Relaxed structures from a DFT study of ZnEt2 adsorbed on amorphous Al2O3 with 7.2 OH per nm²

They can include metastable forms and reference structures, such as a clean host or a free molecule. Learned potentials proposed many of the starting structures, and made any amorphous part.

A slab (Al72C4H38O122Zn), relaxed in r2SCAN+rVV10 with the first 104 atoms held:
237
Lattice="14.9465 0 0 -0.4733 14.8365 0 0 0 36" pbc="T T F"
H 10.179 3.767 5
H 2.469 11.185 5
H 1.038 0.044 5.199
H 8.275 7.462 5.199
H 3.041 3.541 5.731
H 10.277 10.959 5.731
O 0.355 0.411 5.761
O 10.582 3.503 5.829
O 7.592 7.829 5.761
O 2.872 10.921 5.829
H 12.92 3.476 6.071
H 5.21 10.895 6.071
O 3.419 3.941 6.52
O 10.655 11.36 6.52
H 5.532 0.909 6.611
H 12.769 8.327 6.611
O 12.959 4.206 6.703
H 6.51 6.627 6.696
O 5.249 11.624 6.703
H 13.746 14.045 6.696
O 0.907 3.279 6.923
O 9.609 5.759 6.856
O 8.144 10.697 6.923
O 1.899 13.177 6.856
O 2.869 1.349 7.008
O 5.553 1.782 7.013
O 10.105 8.767 7.008
O 12.79 9.2 7.013
O 9.796 0.95 7.106
Al 0.861 1.464 7.097
Al 9.611 2.621 7.104
O 7.967 3.343 7.13
Al 11.228 4.802 7.081
O 2.086 8.368 7.106
Al 8.097 8.883 7.097
Al 1.901 10.039 7.104
O 0.257 10.761 7.13
Al 3.518 12.22 7.081
O 6.423 5.827 7.281
O 13.659 13.245 7.281
Al 8.091 5.105 7.485
Al 0.382 12.523 7.485
Al 4.02 2.601 7.626
O 11.853 6.381 7.639
Al 11.257 10.019 7.626
O 4.143 13.8 7.639
O 14.057 1.818 7.656
O 6.348 9.236 7.656
Al 2.06 4.405 7.78
Al 10.14 7.227 7.85
Al 9.296 11.824 7.78
Al 2.43 14.646 7.85
Al 14.329 3.701 7.858
Al 6.62 11.12 7.858
O 3.364 5.818 8.201
O 10.601 13.236 8.201
Al 6.812 2.434 8.336
O 10.482 3.667 8.326
Al 14.049 9.853 8.336
O 2.772 11.086 8.326
Al 10.332 0.011 8.432
O 1.192 0.202 8.424
Al 2.622 7.429 8.432
O 8.428 7.62 8.424
O 5.396 3.583 8.509
O 0.506 5.039 8.528
Al 5.085 5.312 8.5
O 12.633 11.001 8.509
O 7.743 12.458 8.528
Al 12.322 12.73 8.5
O 2.82 3.28 8.972
O 10.057 10.698 8.972
Al 12.64 7.015 9.114
Al 4.93 14.433 9.114
O 6.635 0.832 9.174
Al 13.199 1.683 9.16
O 8.344 5.219 9.245
O 13.872 8.251 9.174
Al 5.489 9.102 9.16
O 0.634 12.637 9.245
O 11.574 0.961 9.329
O 3.864 8.38 9.329
O 13.266 3.426 9.36
O 5.556 10.844 9.36
O 3.74 0.205 9.503
O 10.977 7.623 9.503
O 8.234 2.634 9.619
O 0.524 10.053 9.619
Al 7.493 6.851 9.739
O 1.411 7.275 9.674
Al -0.216 14.27 9.739
O 8.648 14.694 9.674
Al 9.451 3.925 9.782
Al 1.741 11.344 9.782
O 5.783 6.028 9.955
O 13.02 13.446 9.955
O 13.334 5.786 10.122
O 5.624 13.205 10.122
Al 0.323 5.853 10.183
Al 7.559 13.271 10.183
O 14.385 0.993 10.252
O 6.675 8.411 10.252
Al 7.978 1.094 10.604
Al 0.268 8.512 10.604
Al 2.657 3.55 10.641
Al 9.899 10.968 10.644
Al 12.516 4.326 10.696
Al 4.801 11.746 10.702
O 10.712 4.471 10.945
O 2.997 11.884 10.952
Al 2.938 0.41 11.087
Al 11.052 0.92 11.086
Al 10.171 7.825 11.083
Al 3.335 8.343 11.081
O 1.124 4.38 11.189
O 8.612 6.937 11.222
O 8.363 11.788 11.196
O 0.907 14.35 11.213
O 4.001 4.336 11.494
O 11.239 11.753 11.51
O 9.555 1.706 11.572
O 2.806 2.096 11.572
O 0.141 6.925 11.619
O 1.836 9.124 11.568
O 10.058 9.511 11.575
O 7.38 14.337 11.618
O 12.366 2.047 11.663
Al 5.173 5.752 11.691
O 4.648 9.469 11.661
Al 12.423 13.169 11.689
O 6.657 1.7 11.779
O 13.859 9.114 11.764
Al 13.96 1.242 11.897
Al 6.236 8.66 11.896
O 3.714 6.924 12.058
O 10.966 14.338 12.066
O 11.362 7.173 12.187
O 3.676 14.611 12.171
O 6.652 4.772 12.321
O 13.87 12.186 12.336
O 12.714 4.541 12.503
O 6.218 7.069 12.527
O 4.991 11.953 12.513
O 13.47 14.489 12.535
Al 7.799 6.286 12.712
Al 0.112 13.715 12.72
Al 5.429 0.787 12.774
Al 6.651 3.117 12.839
Al 10.862 4.889 12.791
Al 12.655 8.196 12.773
Al 13.876 10.525 12.837
Al 3.127 12.293 12.809
Al 0.687 3.846 12.869
Al 7.919 11.253 12.877
O 14.492 2.513 12.958
Al 3.675 3.444 13.048
O 6.776 9.921 12.967
Al 10.902 10.847 13.054
Al 9.503 2.06 13.321
O 9.129 5.186 13.332
Al 0.344 6.886 13.322
Al 1.772 9.481 13.313
O 1.397 12.581 13.33
Al 7.579 14.294 13.323
O 5.063 2.453 13.479
Al 12.56 2.798 13.457
O 10.806 3.199 13.519
O 12.286 9.855 13.508
Al 4.843 10.216 13.463
O 3.086 10.602 13.535
H 8.719 4.268 13.636
H 0.98 11.682 13.654
O 8.096 2.953 13.802
O 2.061 3.134 13.782
O 0.118 5.211 13.8
O 0.359 10.339 13.8
O 9.287 10.512 13.792
O 7.347 12.619 13.804
O 1.338 0.05 13.931
O 9.498 0.332 13.866
O 3.986 5.099 13.887
Al 3.5 6.983 13.935
O 13.626 7.22 13.914
O 1.788 7.759 13.877
O 11.169 12.492 13.922
Al 10.738 14.398 13.939
O 5.919 14.638 13.915
O 8.505 7.424 13.988
Al 13.182 5.436 14.09
Al 5.454 12.86 14.095
O 12.296 1.109 14.176
O 4.598 8.521 14.17
O 11.407 5.757 14.347
O 3.679 13.183 14.34
Al 1.536 1.652 14.653
Al 8.75 9.041 14.668
H 4.124 5.026 14.849
Al 9.854 6.479 14.83
O 13.132 3.796 14.931
O 5.4 11.217 14.943
H 11.198 12.448 14.896
Al 2.17 13.961 14.882
H 12.585 1.008 15.092
H 4.929 8.394 15.069
H 6.121 4.647 15.216
H 13.932 3.397 15.339
O 3.033 0.902 15.371
O 10.246 8.251 15.377
H 6.201 10.831 15.353
O 3.583 6.681 15.688
O 10.818 14.099 15.694
O 0.329 2.207 15.772
H 11.006 8.609 15.835
O 7.565 9.614 15.799
H 3.663 1.26 16
H 9.834 1.8 16.016
H 5.28 2.379 16.069
O 9.238 5.62 16.223
C 6.267 4.304 16.25
H 3.026 7.178 16.285
O 1.464 13.279 16.285
H 10.295 14.639 16.288
Zn 8.089 3.609 16.383
H 4.148 3.683 16.488
H 1.637 12.375 16.539
H 0.187 1.716 16.583
C 5.172 3.305 16.642
H 11.308 3.729 16.644
H 7.418 9.137 16.617
H 9.938 5.291 16.796
C 9.576 2.422 16.884
H 6.174 5.211 16.858
C 10.844 3.101 17.409
H 9.199 1.713 17.632
H 11.616 2.386 17.724
H 5.244 3.044 17.701
H 10.636 3.725 18.285

A slab (Al72C4H38O122Zn), relaxed in r2SCAN+rVV10 with the first 104 atoms held:
237
Lattice="14.9465 0 0 -0.4733 14.8365 0 0 0 36" pbc="T T F"
H 10.179 3.767 5
H 2.469 11.185 5
H 1.038 0.044 5.199
H 8.275 7.462 5.199
H 3.041 3.541 5.731
H 10.277 10.959 5.731
O 0.355 0.411 5.761
O 10.582 3.503 5.829
O 7.592 7.829 5.761
O 2.872 10.921 5.829
H 12.92 3.476 6.071
H 5.21 10.895 6.071
O 3.419 3.941 6.52
O 10.655 11.36 6.52
H 5.532 0.909 6.611
H 12.769 8.327 6.611
O 12.959 4.206 6.703
H 6.51 6.627 6.696
O 5.249 11.624 6.703
H 13.746 14.045 6.696
O 0.907 3.279 6.923
O 9.609 5.759 6.856
O 8.144 10.697 6.923
O 1.899 13.177 6.856
O 2.869 1.349 7.008
O 5.553 1.782 7.013
O 10.105 8.767 7.008
O 12.79 9.2 7.013
O 9.796 0.95 7.106
Al 0.861 1.464 7.097
Al 9.611 2.621 7.104
O 7.967 3.343 7.13
Al 11.228 4.802 7.081
O 2.086 8.368 7.106
Al 8.097 8.883 7.097
Al 1.901 10.039 7.104
O 0.257 10.761 7.13
Al 3.518 12.22 7.081
O 6.423 5.827 7.281
O 13.659 13.245 7.281
Al 8.091 5.105 7.485
Al 0.382 12.523 7.485
Al 4.02 2.601 7.626
O 11.853 6.381 7.639
Al 11.257 10.019 7.626
O 4.143 13.8 7.639
O 14.057 1.818 7.656
O 6.348 9.236 7.656
Al 2.06 4.405 7.78
Al 10.14 7.227 7.85
Al 9.296 11.824 7.78
Al 2.43 14.646 7.85
Al 14.329 3.701 7.858
Al 6.62 11.12 7.858
O 3.364 5.818 8.201
O 10.601 13.236 8.201
Al 6.812 2.434 8.336
O 10.482 3.667 8.326
Al 14.049 9.853 8.336
O 2.772 11.086 8.326
Al 10.332 0.011 8.432
O 1.192 0.202 8.424
Al 2.622 7.429 8.432
O 8.428 7.62 8.424
O 5.396 3.583 8.509
O 0.506 5.039 8.528
Al 5.085 5.312 8.5
O 12.633 11.001 8.509
O 7.743 12.458 8.528
Al 12.322 12.73 8.5
O 2.82 3.28 8.972
O 10.057 10.698 8.972
Al 12.64 7.015 9.114
Al 4.93 14.433 9.114
O 6.635 0.832 9.174
Al 13.199 1.683 9.16
O 8.344 5.219 9.245
O 13.872 8.251 9.174
Al 5.489 9.102 9.16
O 0.634 12.637 9.245
O 11.574 0.961 9.329
O 3.864 8.38 9.329
O 13.266 3.426 9.36
O 5.556 10.844 9.36
O 3.74 0.205 9.503
O 10.977 7.623 9.503
O 8.234 2.634 9.619
O 0.524 10.053 9.619
Al 7.493 6.851 9.739
O 1.411 7.275 9.674
Al -0.216 14.27 9.739
O 8.648 14.694 9.674
Al 9.451 3.925 9.782
Al 1.741 11.344 9.782
O 5.783 6.028 9.955
O 13.02 13.446 9.955
O 13.334 5.786 10.122
O 5.624 13.205 10.122
Al 0.323 5.853 10.183
Al 7.559 13.271 10.183
O 14.385 0.993 10.252
O 6.675 8.411 10.252
Al 7.978 1.094 10.604
Al 0.268 8.512 10.604
Al 2.656 3.547 10.641
Al 9.9 10.972 10.644
Al 12.518 4.327 10.694
Al 4.801 11.748 10.702
O 10.715 4.466 10.945
O 2.997 11.884 10.954
Al 2.941 0.41 11.089
Al 11.054 0.918 11.088
Al 10.173 7.831 11.084
Al 3.332 8.341 11.079
O 1.125 4.381 11.186
O 8.613 6.943 11.226
O 8.363 11.787 11.199
O 0.909 14.349 11.211
O 4.002 4.331 11.486
O 11.24 11.754 11.513
O 9.557 1.706 11.571
O 2.802 2.095 11.575
O 0.138 6.925 11.615
O 1.836 9.132 11.56
O 10.055 9.517 11.578
O 7.382 14.336 11.619
O 12.371 2.038 11.67
Al 5.173 5.748 11.702
O 4.646 9.458 11.668
Al 12.424 13.17 11.689
O 6.656 1.698 11.784
O 13.867 9.117 11.769
Al 13.969 1.242 11.898
Al 6.236 8.653 11.895
O 3.705 6.921 12.056
O 10.965 14.335 12.069
O 11.368 7.188 12.183
O 3.678 14.62 12.177
O 6.665 4.77 12.303
O 13.874 12.191 12.332
O 12.719 4.529 12.499
O 6.222 7.066 12.533
O 4.993 11.947 12.512
O 13.472 14.49 12.537
Al 7.805 6.28 12.715
Al 0.115 13.717 12.718
Al 5.431 0.791 12.788
Al 6.658 3.121 12.834
Al 10.865 4.874 12.789
Al 12.659 8.202 12.777
Al 13.876 10.531 12.836
Al 3.129 12.283 12.812
Al 0.694 3.847 12.866
Al 7.92 11.243 12.88
O 14.503 2.51 12.96
Al 3.692 3.452 13.047
O 6.773 9.915 12.966
Al 10.897 10.843 13.056
Al 9.499 2.059 13.319
O 9.138 5.181 13.328
Al 0.34 6.889 13.318
Al 1.767 9.487 13.304
O 1.401 12.588 13.342
Al 7.579 14.289 13.323
O 5.075 2.463 13.498
Al 12.566 2.788 13.458
O 10.81 3.189 13.526
O 12.29 9.862 13.507
Al 4.844 10.203 13.466
O 3.087 10.595 13.537
H 8.719 4.261 13.636
H 0.975 11.68 13.661
O 8.1 2.964 13.8
O 2.078 3.153 13.783
O 0.12 5.211 13.794
O 0.363 10.359 13.797
O 9.284 10.501 13.802
O 7.349 12.613 13.804
O 1.347 0.063 13.919
O 9.494 0.336 13.869
O 4.072 5.114 13.855
Al 3.482 6.976 13.93
O 13.628 7.22 13.914
O 1.775 7.771 13.859
O 11.158 12.491 13.928
Al 10.733 14.397 13.94
O 5.921 14.632 13.919
O 8.51 7.408 14.011
Al 13.191 5.432 14.081
Al 5.457 12.852 14.094
O 12.297 1.102 14.184
O 4.59 8.505 14.187
O 11.423 5.753 14.325
O 3.682 13.175 14.339
Al 1.554 1.661 14.645
Al 8.75 9.031 14.685
H 4.33 5.038 14.792
Al 9.879 6.472 14.83
O 13.134 3.792 14.932
O 5.402 11.208 14.943
H 11.171 12.446 14.902
Al 2.169 13.956 14.864
H 12.531 1.019 15.119
H 6.389 5.405 15.096
H 4.932 8.385 15.082
O 3.062 0.903 15.346
H 13.937 3.398 15.339
O 10.25 8.241 15.387
H 6.204 10.823 15.354
O 3.454 6.638 15.667
O 10.794 14.107 15.7
O 0.362 2.216 15.778
O 7.565 9.604 15.813
H 10.957 8.578 15.937
H 3.64 1.196 16.05
C 6.387 5.046 16.136
H 10.993 3.063 16.24
O 9.416 5.541 16.24
H 2.926 7.194 16.238
H 8.924 1.553 16.294
H 5.44 4.506 16.275
O 1.468 13.315 16.289
H 10.208 14.599 16.275
Zn 7.922 3.86 16.42
H 7.3 9.034 16.538
H 0.176 1.681 16.552
H 10.172 5.043 16.57
H 1.628 12.414 16.564
H 5.588 6.942 16.899
C 9.059 2.373 17.013
H 7.369 6.795 16.975
C 6.423 6.255 17.078
C 10.551 2.688 17.168
H 11.151 1.82 17.474
H 10.722 3.449 17.938
H 8.669 1.983 17.96
H 6.36 5.947 18.125

A slab (Al72C4H38O122Zn), relaxed in r2SCAN+rVV10 with the first 104 atoms held:
237
Lattice="14.9465 0 0 -0.4733 14.8365 0 0 0 36" pbc="T T F"
H 10.179 3.767 5
H 2.469 11.185 5
H 1.038 0.044 5.199
H 8.275 7.462 5.199
H 3.041 3.541 5.731
H 10.277 10.959 5.731
O 0.355 0.411 5.761
O 10.582 3.503 5.829
O 7.592 7.829 5.761
O 2.872 10.921 5.829
H 12.92 3.476 6.071
H 5.21 10.895 6.071
O 3.419 3.941 6.52
O 10.655 11.36 6.52
H 5.532 0.909 6.611
H 12.769 8.327 6.611
O 12.959 4.206 6.703
H 6.51 6.627 6.696
O 5.249 11.624 6.703
H 13.746 14.045 6.696
O 0.907 3.279 6.923
O 9.609 5.759 6.856
O 8.144 10.697 6.923
O 1.899 13.177 6.856
O 2.869 1.349 7.008
O 5.553 1.782 7.013
O 10.105 8.767 7.008
O 12.79 9.2 7.013
O 9.796 0.95 7.106
Al 0.861 1.464 7.097
Al 9.611 2.621 7.104
O 7.967 3.343 7.13
Al 11.228 4.802 7.081
O 2.086 8.368 7.106
Al 8.097 8.883 7.097
Al 1.901 10.039 7.104
O 0.257 10.761 7.13
Al 3.518 12.22 7.081
O 6.423 5.827 7.281
O 13.659 13.245 7.281
Al 8.091 5.105 7.485
Al 0.382 12.523 7.485
Al 4.02 2.601 7.626
O 11.853 6.381 7.639
Al 11.257 10.019 7.626
O 4.143 13.8 7.639
O 14.057 1.818 7.656
O 6.348 9.236 7.656
Al 2.06 4.405 7.78
Al 10.14 7.227 7.85
Al 9.296 11.824 7.78
Al 2.43 14.646 7.85
Al 14.329 3.701 7.858
Al 6.62 11.12 7.858
O 3.364 5.818 8.201
O 10.601 13.236 8.201
Al 6.812 2.434 8.336
O 10.482 3.667 8.326
Al 14.049 9.853 8.336
O 2.772 11.086 8.326
Al 10.332 0.011 8.432
O 1.192 0.202 8.424
Al 2.622 7.429 8.432
O 8.428 7.62 8.424
O 5.396 3.583 8.509
O 0.506 5.039 8.528
Al 5.085 5.312 8.5
O 12.633 11.001 8.509
O 7.743 12.458 8.528
Al 12.322 12.73 8.5
O 2.82 3.28 8.972
O 10.057 10.698 8.972
Al 12.64 7.015 9.114
Al 4.93 14.433 9.114
O 6.635 0.832 9.174
Al 13.199 1.683 9.16
O 8.344 5.219 9.245
O 13.872 8.251 9.174
Al 5.489 9.102 9.16
O 0.634 12.637 9.245
O 11.574 0.961 9.329
O 3.864 8.38 9.329
O 13.266 3.426 9.36
O 5.556 10.844 9.36
O 3.74 0.205 9.503
O 10.977 7.623 9.503
O 8.234 2.634 9.619
O 0.524 10.053 9.619
Al 7.493 6.851 9.739
O 1.411 7.275 9.674
Al -0.216 14.27 9.739
O 8.648 14.694 9.674
Al 9.451 3.925 9.782
Al 1.741 11.344 9.782
O 5.783 6.028 9.955
O 13.02 13.446 9.955
O 13.334 5.786 10.122
O 5.624 13.205 10.122
Al 0.323 5.853 10.183
Al 7.559 13.271 10.183
O 14.385 0.993 10.252
O 6.675 8.411 10.252
Al 7.978 1.094 10.604
Al 0.268 8.512 10.604
Al 2.656 3.547 10.641
Al 9.9 10.973 10.644
Al 12.518 4.326 10.694
Al 4.802 11.748 10.702
O 10.715 4.467 10.944
O 2.997 11.884 10.953
Al 2.94 0.41 11.089
Al 11.053 0.921 11.087
Al 10.173 7.832 11.083
Al 3.332 8.341 11.08
O 1.125 4.38 11.187
O 8.613 6.943 11.227
O 8.363 11.788 11.199
O 0.91 14.349 11.21
O 4.002 4.332 11.486
O 11.241 11.753 11.511
O 9.555 1.706 11.573
O 2.805 2.095 11.574
O 0.138 6.924 11.616
O 1.837 9.131 11.561
O 10.054 9.518 11.577
O 7.383 14.337 11.619
O 12.369 2.042 11.667
Al 5.173 5.749 11.7
O 4.647 9.459 11.668
Al 12.424 13.17 11.688
O 6.652 1.698 11.78
O 13.868 9.118 11.769
Al 13.965 1.243 11.898
Al 6.237 8.654 11.895
O 3.706 6.921 12.056
O 10.966 14.337 12.065
O 11.369 7.19 12.181
O 3.676 14.617 12.177
O 6.663 4.77 12.305
O 13.875 12.191 12.331
O 12.719 4.529 12.5
O 6.222 7.066 12.533
O 4.993 11.947 12.512
O 13.472 14.49 12.536
Al 7.804 6.28 12.716
Al 0.115 13.718 12.717
Al 5.43 0.789 12.785
Al 6.655 3.119 12.832
Al 10.864 4.873 12.787
Al 12.66 8.202 12.776
Al 13.876 10.532 12.835
Al 3.13 12.285 12.811
Al 0.693 3.846 12.867
Al 7.92 11.244 12.879
O 14.499 2.512 12.961
Al 3.689 3.45 13.046
O 6.774 9.914 12.966
Al 10.898 10.843 13.054
Al 9.498 2.059 13.322
O 9.137 5.18 13.326
Al 0.341 6.888 13.319
Al 1.768 9.487 13.304
O 1.401 12.589 13.342
Al 7.58 14.289 13.324
O 5.073 2.461 13.497
Al 12.564 2.791 13.461
O 10.808 3.19 13.525
O 12.29 9.862 13.506
Al 4.844 10.204 13.466
O 3.087 10.597 13.536
H 8.719 4.262 13.633
H 0.977 11.681 13.661
O 8.095 2.959 13.799
O 2.075 3.15 13.783
O 0.118 5.21 13.796
O 0.363 10.359 13.797
O 9.285 10.502 13.801
O 7.35 12.613 13.805
O 1.346 0.062 13.919
O 9.497 0.334 13.868
O 4.059 5.111 13.859
Al 3.483 6.976 13.93
O 13.629 7.22 13.913
O 1.776 7.77 13.86
O 11.159 12.491 13.923
Al 10.735 14.398 13.936
O 5.92 14.631 13.916
O 8.511 7.407 14.013
Al 13.19 5.432 14.08
Al 5.457 12.852 14.096
O 12.3 1.103 14.178
O 4.59 8.505 14.186
O 11.423 5.757 14.32
O 3.683 13.175 14.34
Al 1.554 1.659 14.647
Al 8.748 9.034 14.684
H 4.301 5.036 14.801
Al 9.885 6.479 14.83
O 13.126 3.795 14.939
O 5.402 11.207 14.943
H 11.178 12.45 14.897
Al 2.168 13.955 14.864
H 12.558 1.003 15.104
H 6.372 5.45 15.088
H 4.925 8.388 15.084
O 3.061 0.901 15.347
H 13.931 3.403 15.341
O 10.25 8.246 15.387
H 6.205 10.824 15.354
O 3.459 6.643 15.669
O 10.816 14.111 15.695
O 0.36 2.213 15.779
O 7.566 9.608 15.813
H 10.957 8.586 15.935
H 3.647 1.195 16.045
C 6.391 5.092 16.128
H 7.749 0.815 16.154
H 9.858 2.275 16.189
O 9.442 5.539 16.243
H 2.922 7.192 16.238
H 5.444 4.559 16.285
O 1.465 13.314 16.288
H 10.222 14.594 16.27
Zn 7.924 3.9 16.386
H 10.196 5.016 16.535
H 7.298 9.039 16.537
H 0.184 1.682 16.558
H 1.629 12.415 16.566
C 9.05 2.391 16.929
H 5.617 6.995 16.899
H 7.397 6.836 16.957
C 8.276 1.075 17.076
C 6.449 6.301 17.07
H 8.908 0.215 17.34
H 7.519 1.149 17.86
H 9.563 2.62 17.872
H 6.394 5.994 18.117

A slab (Al72C4H38O122Zn), relaxed in r2SCAN+rVV10 with the first 104 atoms held:
237
Lattice="14.9465 0 0 -0.4733 14.8365 0 0 0 36" pbc="T T F"
H 10.179 3.767 5
H 2.469 11.185 5
H 1.038 0.044 5.199
H 8.275 7.462 5.199
H 3.041 3.541 5.731
H 10.277 10.959 5.731
O 0.355 0.411 5.761
O 10.582 3.503 5.829
O 7.592 7.829 5.761
O 2.872 10.921 5.829
H 12.92 3.476 6.071
H 5.21 10.895 6.071
O 3.419 3.941 6.52
O 10.655 11.36 6.52
H 5.532 0.909 6.611
H 12.769 8.327 6.611
O 12.959 4.206 6.703
H 6.51 6.627 6.696
O 5.249 11.624 6.703
H 13.746 14.045 6.696
O 0.907 3.279 6.923
O 9.609 5.759 6.856
O 8.144 10.697 6.923
O 1.899 13.177 6.856
O 2.869 1.349 7.008
O 5.553 1.782 7.013
O 10.105 8.767 7.008
O 12.79 9.2 7.013
O 9.796 0.95 7.106
Al 0.861 1.464 7.097
Al 9.611 2.621 7.104
O 7.967 3.343 7.13
Al 11.228 4.802 7.081
O 2.086 8.368 7.106
Al 8.097 8.883 7.097
Al 1.901 10.039 7.104
O 0.257 10.761 7.13
Al 3.518 12.22 7.081
O 6.423 5.827 7.281
O 13.659 13.245 7.281
Al 8.091 5.105 7.485
Al 0.382 12.523 7.485
Al 4.02 2.601 7.626
O 11.853 6.381 7.639
Al 11.257 10.019 7.626
O 4.143 13.8 7.639
O 14.057 1.818 7.656
O 6.348 9.236 7.656
Al 2.06 4.405 7.78
Al 10.14 7.227 7.85
Al 9.296 11.824 7.78
Al 2.43 14.646 7.85
Al 14.329 3.701 7.858
Al 6.62 11.12 7.858
O 3.364 5.818 8.201
O 10.601 13.236 8.201
Al 6.812 2.434 8.336
O 10.482 3.667 8.326
Al 14.049 9.853 8.336
O 2.772 11.086 8.326
Al 10.332 0.011 8.432
O 1.192 0.202 8.424
Al 2.622 7.429 8.432
O 8.428 7.62 8.424
O 5.396 3.583 8.509
O 0.506 5.039 8.528
Al 5.085 5.312 8.5
O 12.633 11.001 8.509
O 7.743 12.458 8.528
Al 12.322 12.73 8.5
O 2.82 3.28 8.972
O 10.057 10.698 8.972
Al 12.64 7.015 9.114
Al 4.93 14.433 9.114
O 6.635 0.832 9.174
Al 13.199 1.683 9.16
O 8.344 5.219 9.245
O 13.872 8.251 9.174
Al 5.489 9.102 9.16
O 0.634 12.637 9.245
O 11.574 0.961 9.329
O 3.864 8.38 9.329
O 13.266 3.426 9.36
O 5.556 10.844 9.36
O 3.74 0.205 9.503
O 10.977 7.623 9.503
O 8.234 2.634 9.619
O 0.524 10.053 9.619
Al 7.493 6.851 9.739
O 1.411 7.275 9.674
Al -0.216 14.27 9.739
O 8.648 14.694 9.674
Al 9.451 3.925 9.782
Al 1.741 11.344 9.782
O 5.783 6.028 9.955
O 13.02 13.446 9.955
O 13.334 5.786 10.122
O 5.624 13.205 10.122
Al 0.323 5.853 10.183
Al 7.559 13.271 10.183
O 14.385 0.993 10.252
O 6.675 8.411 10.252
Al 7.978 1.094 10.604
Al 0.268 8.512 10.604
Al 2.663 3.518 10.65
Al 9.886 10.982 10.646
Al 12.509 4.33 10.701
Al 4.803 11.739 10.683
O 3 11.93 10.923
O 10.705 4.461 10.956
Al 2.926 0.372 11.081
Al 11.043 0.924 11.083
Al 10.182 7.839 11.091
Al 3.342 8.335 11.076
O 1.123 4.354 11.187
O 8.626 6.931 11.207
O 8.358 11.811 11.21
O 0.891 14.358 11.213
O 3.99 4.324 11.512
O 11.244 11.759 11.497
O 9.545 1.707 11.567
O 2.845 2.05 11.566
O 0.155 6.921 11.623
O 1.863 9.15 11.568
O 4.647 9.456 11.644
O 10.065 9.528 11.581
O 7.379 14.343 11.62
O 6.577 1.674 11.739
O 12.361 2.049 11.671
Al 5.179 5.742 11.686
Al 12.408 13.176 11.685
O 13.912 9.13 11.795
Al 13.951 1.25 11.896
Al 6.239 8.653 11.902
O 3.72 6.913 12.054
O 10.949 14.341 12.058
O 11.405 7.224 12.168
O 6.625 4.749 12.318
O 13.9 12.21 12.333
O 3.58 14.491 12.275
O 5.019 11.925 12.447
O 12.698 4.524 12.513
O 6.231 7.056 12.53
O 13.448 14.495 12.52
Al 7.819 6.28 12.701
Al 3.303 12.501 12.749
Al 0.084 13.713 12.698
Al 5.401 0.747 12.783
Al 6.619 3.083 12.815
Al 10.822 4.843 12.815
Al 12.674 8.229 12.788
Al 13.912 10.552 12.848
Al 0.673 3.854 12.868
Al 7.884 11.31 12.907
O 14.501 2.495 12.989
O 6.79 9.929 12.953
Al 10.896 10.844 13.04
Al 3.677 3.456 13.075
Al 9.47 2.041 13.315
O 9.093 5.144 13.331
Al 0.352 6.9 13.331
Al 1.81 9.526 13.305
O 1.5 12.689 13.299
Al 7.536 14.284 13.328
Al 4.889 10.304 13.371
O 5.031 2.421 13.501
Al 12.544 2.787 13.476
O 10.785 3.166 13.544
O 12.316 9.897 13.499
H 8.663 4.234 13.637
O 3.102 10.698 13.599
H 1.106 11.769 13.598
O 8.055 2.913 13.773
O 2.05 3.118 13.767
O 0.109 5.217 13.799
O 0.423 10.436 13.789
O 9.277 10.546 13.785
O 9.479 0.325 13.872
O 3.966 5.093 13.917
Al 3.523 7.022 13.925
O 13.632 7.231 13.922
O 8.572 7.459 13.901
O 1.799 7.794 13.87
O 11.187 12.503 13.901
O 7.374 12.644 13.909
Al 10.712 14.395 13.927
O 5.907 14.69 13.925
O 1.219 0.043 13.98
Al 13.158 5.452 14.08
O 4.595 8.577 14.107
O 12.293 1.091 14.182
O 11.377 5.765 14.32
O 3.713 13.113 14.521
Al 1.469 1.667 14.643
Al 8.731 9.061 14.627
Al 5.619 13.033 14.785
Al 2.121 13.963 14.787
O 13.102 3.81 14.939
H 4.045 5.068 14.888
Al 9.862 6.535 14.862
H 11.207 12.462 14.875
H 5.009 8.46 14.971
O 5.381 11.145 14.951
H 12.527 0.994 15.115
O 2.966 0.858 15.357
H 13.903 3.427 15.355
O 10.241 8.318 15.365
H 6.115 10.684 15.419
O 3.642 6.693 15.667
Zn 3.176 11.369 15.691
O 10.823 14.109 15.697
O 0.308 2.24 15.797
O 7.506 9.547 15.765
H 3.716 1.141 15.887
H 10.778 8.603 16.104
O 1.683 12.939 16.13
O 9.184 5.882 16.294
H 3.307 7.315 16.312
H 10.119 14.428 16.259
H 5.712 0.753 16.489
H 9.277 4.958 16.517
H 0.816 12.743 16.483
H 7.416 9.055 16.583
H 0.343 1.982 16.718
H 2.383 9.219 16.743
C 5.986 13.549 16.657
H 7.05 13.817 16.728
H 4.927 9.02 16.947
C 2.997 10.046 17.122
H 4.089 14.456 17.239
C 5.148 14.73 17.166
H 5.868 12.703 17.348
C 4.311 9.52 17.702
H 2.402 10.505 17.919
H 4.921 10.329 18.11
H 5.919 0.245 18.159
H 4.156 8.792 18.506
